Relaxed crystal structures

SnV6O12 (P-1), relaxed in r2SCAN+U:
{"group": "P-1", "cell": {"a": 8.411, "b": 8.326, "c": 8.389, "alpha": 107.18, "beta": 103.88, "gamma": 117.48}, "sites": [["Sn", "2i", 0.2739, 0.1571, 0.0821], ["V", "2i", 0.1741, 0.3559, 0.5215], ["V", "2i", 0.4903, 0.6803, 0.4962], ["V", "2i", 0.8287, 0.0144, 0.5252], ["V", "2i", 0.3465, 0.8076, 0.1664], ["V", "2i", 0.6962, 0.1663, 0.2012], ["V", "2i", 0.0222, 0.4997, 0.1909], ["O", "2i", 0.207, 0.1514, 0.3542], ["O", "2i", 0.5385, 0.4834, 0.3576], ["O", "2i", 0.8823, 0.819, 0.3742], ["O", "2i", 0.172, 0.8148, 0.9607], ["O", "2i", 0.4868, 0.1359, 0.9653], ["O", "2i", 0.8222, 0.4619, 0.9643], ["O", "2i", 0.1636, 0.5452, 0.6992], ["O", "2i", 0.5155, 0.8782, 0.7208], ["O", "2i", 0.8135, 0.2028, 0.6958], ["O", "2i", 0.5449, 0.8396, 0.3665], ["O", "2i", 0.8664, 0.1674, 0.372], ["O", "2i", 0.1947, 0.4834, 0.3656]]}
